Relaxed surfaces of AlRu3 (P63/mmc)

Miller indices refer to the conventional cell with roughly a = 5.4 Å, c = 4.3 Å. A slab's termination, or an adsorbate's site, needn't be the most stable one. Unless it was free, the lattice is the bulk crystal's, which may come from another functional.

A (0001) slab (4 Al and 12 Ru atoms), relaxed in RPBE:
16
Lattice="5.4723 0 0 -2.7362 4.7392 0 0 0 20.9712" pbc="T T F"
Al 2.736 1.58 7.089
Ru 0 1.575 7.306
Ru -1.372 3.952 7.306
Ru 1.372 3.952 7.306
Al 0 3.159 9.346
Ru 1.412 0.815 9.408
Ru 4.06 0.815 9.408
Ru 2.736 3.108 9.408
Ru 0 1.631 11.563
Al 2.736 1.58 11.625
Ru -1.324 3.924 11.563
Ru 1.324 3.924 11.563
Ru 1.364 0.787 13.665
Ru 4.109 0.787 13.665
Ru 2.736 3.164 13.665
Al 0 3.159 13.882

A (0001) slab with CO added as an adsorbate (12 Al, 1 C, 1 O and 36 Ru atoms), relaxed in RPBE with the first 24 atoms held:
50
Lattice="0 9.4784 0 -8.2085 4.7392 0 0 0 20.9712" pbc="T T F"
Al -2.736 1.58 5.839
Al -5.472 6.319 5.839
Al 0 6.319 5.839
Ru 0 1.574 6.056
Ru -6.845 3.952 6.056
Ru -4.1 3.952 6.056
Ru -1.373 3.952 6.056
Ru -2.736 6.314 6.056
Ru -6.836 8.691 6.056
Ru -4.109 8.691 6.056
Ru -1.363 8.691 6.056
Ru -5.472 11.053 6.056
Al -5.472 3.159 8.096
Al 0 3.159 8.096
Al -2.736 7.899 8.096
Ru -1.413 0.816 8.158
Ru -2.736 3.108 8.158
Ru -6.796 5.555 8.158
Ru -4.149 5.555 8.158
Ru -1.324 5.555 8.158
Ru -5.472 7.847 8.158
Ru 0 7.847 8.158
Ru -6.885 10.294 8.158
Ru -4.06 10.294 8.158
Ru 0 1.631 10.306
Ru -6.796 3.924 10.306
Ru -4.149 3.924 10.306
Ru -1.323 3.923 10.306
Ru -2.736 6.371 10.306
Ru -6.879 8.666 10.328
Ru -4.066 8.666 10.328
Ru -1.413 8.662 10.306
Ru -5.472 11.103 10.328
Al -2.731 1.583 10.363
Al -5.472 6.313 10.363
Al -0.005 6.322 10.363
Ru -1.355 0.789 12.41
Ru -2.73 3.171 12.41
Ru -6.847 5.518 12.41
Ru -4.097 5.518 12.41
Ru -1.381 5.529 12.41
Ru -0.006 7.91 12.41
Ru -5.472 7.863 12.49
Ru -6.872 10.286 12.49
Ru -4.073 10.286 12.489
Al -5.472 3.173 12.61
Al -0.011 3.153 12.61
Al -2.725 7.892 12.61
C -5.472 9.478 13.846
O -5.472 9.478 15.053

A (0001) slab with CO added as an adsorbate (12 Al, 1 C, 1 O and 36 Ru atoms), relaxed in RPBE with the first 24 atoms held:
50
Lattice="0 9.4784 0 -8.2085 4.7392 0 0 0 20.9712" pbc="T T F"
Al -2.736 1.58 5.839
Al -5.472 6.319 5.839
Al 0 6.319 5.839
Ru 0 1.574 6.056
Ru -6.845 3.952 6.056
Ru -4.1 3.952 6.056
Ru -1.373 3.952 6.056
Ru -2.736 6.314 6.056
Ru -6.836 8.691 6.056
Ru -4.109 8.691 6.056
Ru -1.363 8.691 6.056
Ru -5.472 11.053 6.056
Al -5.472 3.159 8.096
Al 0 3.159 8.096
Al -2.736 7.899 8.096
Ru -1.413 0.816 8.158
Ru -2.736 3.108 8.158
Ru -6.796 5.555 8.158
Ru -4.149 5.555 8.158
Ru -1.324 5.555 8.158
Ru -5.472 7.847 8.158
Ru 0 7.847 8.158
Ru -6.885 10.294 8.158
Ru -4.06 10.294 8.158
Ru -0.001 1.623 10.313
Ru -4.141 3.927 10.313
Ru -1.312 3.917 10.297
Ru -2.736 6.362 10.313
Ru -6.878 8.668 10.313
Ru -4.066 8.668 10.313
Ru -1.424 8.656 10.297
Ru -5.472 11.122 10.297
Ru -6.803 13.405 10.313
Al -2.736 1.58 10.358
Al 0 6.319 10.358
Al -5.473 6.319 10.488
Ru -2.724 3.158 12.402
Ru -1.361 5.52 12.402
Ru -0.01 7.897 12.402
Ru -6.836 10.279 12.402
Ru -4.108 10.278 12.402
Ru -1.375 10.26 12.402
Ru -6.912 5.487 12.531
Ru -4.031 5.487 12.53
Ru -5.472 7.982 12.531
Al -5.472 3.16 12.614
Al -8.207 7.898 12.614
Al -2.736 7.898 12.614
C -5.473 6.319 13.809
O -5.471 6.319 15.023

A (0001) slab with CO added as an adsorbate (12 Al, 1 C, 1 O and 36 Ru atoms), relaxed in RPBE with the first 24 atoms held:
50
Lattice="0 9.4784 0 -8.2085 4.7392 0 0 0 20.9712" pbc="T T F"
Al -2.736 1.58 5.839
Al -5.472 6.319 5.839
Al 0 6.319 5.839
Ru 0 1.574 6.056
Ru -6.845 3.952 6.056
Ru -4.1 3.952 6.056
Ru -1.373 3.952 6.056
Ru -2.736 6.314 6.056
Ru -6.836 8.691 6.056
Ru -4.109 8.691 6.056
Ru -1.363 8.691 6.056
Ru -5.472 11.053 6.056
Al -5.472 3.159 8.096
Al 0 3.159 8.096
Al -2.736 7.899 8.096
Ru -1.413 0.816 8.158
Ru -2.736 3.108 8.158
Ru -6.796 5.555 8.158
Ru -4.149 5.555 8.158
Ru -1.324 5.555 8.158
Ru -5.472 7.847 8.158
Ru 0 7.847 8.158
Ru -6.885 10.294 8.158
Ru -4.06 10.294 8.158
Ru -1.336 3.906 10.319
Ru -6.782 3.955 10.32
Ru -4.162 3.955 10.32
Ru -8.204 6.374 10.316
Ru -2.74 6.374 10.316
Ru -1.4 8.645 10.319
Ru -6.875 8.688 10.301
Ru -4.07 8.689 10.301
Ru -5.472 11.136 10.288
Al -2.731 1.584 10.364
Al -0.005 6.323 10.364
Al -5.472 6.383 10.432
Ru -2.703 3.126 12.428
Ru -6.846 5.428 12.41
Ru -4.099 5.428 12.41
Ru -1.371 5.51 12.409
Ru -0.033 7.865 12.429
Ru -1.365 10.249 12.409
Ru -6.829 10.263 12.381
Ru -4.116 10.263 12.381
Al -8.168 7.873 12.62
Al -2.777 7.872 12.62
Al -5.472 12.591 12.649
Ru -5.473 7.884 12.726
C -5.473 7.659 14.584
O -5.472 7.552 15.748

A (0001) slab (12 Al and 36 Ru atoms), relaxed in RPBE with the first 24 atoms held:
48
Lattice="0 9.4784 0 -8.2085 4.7392 0 0 0 20.9712" pbc="T T F"
Al -2.736 1.58 5.839
Al -5.472 6.319 5.839
Al 0 6.319 5.839
Ru 0 1.574 6.056
Ru -6.845 3.952 6.056
Ru -4.1 3.952 6.056
Ru -1.373 3.952 6.056
Ru -2.736 6.314 6.056
Ru -6.836 8.691 6.056
Ru -4.109 8.691 6.056
Ru -1.363 8.691 6.056
Ru -5.472 11.053 6.056
Al -5.472 3.159 8.096
Al 0 3.159 8.096
Al -2.736 7.899 8.096
Ru -1.413 0.816 8.158
Ru -2.736 3.108 8.158
Ru -6.796 5.555 8.158
Ru -4.149 5.555 8.158
Ru -1.324 5.555 8.158
Ru -5.472 7.847 8.158
Ru 0 7.847 8.158
Ru -6.885 10.294 8.158
Ru -4.06 10.294 8.158
Ru 0 1.631 10.319
Ru -6.796 3.924 10.319
Ru -4.149 3.924 10.319
Ru -1.324 3.923 10.319
Ru -2.736 6.37 10.319
Ru -6.885 8.663 10.319
Ru -4.06 8.663 10.319
Ru -1.412 8.662 10.319
Ru -5.472 11.109 10.319
Al -2.736 1.58 10.378
Al -5.472 6.319 10.378
Al 0 6.319 10.378
Ru -2.737 3.165 12.419
Ru -6.846 5.527 12.419
Ru -4.099 5.527 12.419
Ru -1.372 5.526 12.419
Ru -5.472 7.904 12.419
Ru -6.836 10.266 12.419
Ru -4.109 10.266 12.419
Ru -1.364 10.265 12.419
Ru -8.208 12.643 12.419
Al -5.472 3.16 12.641
Al 0 3.159 12.641
Al -2.736 7.898 12.641
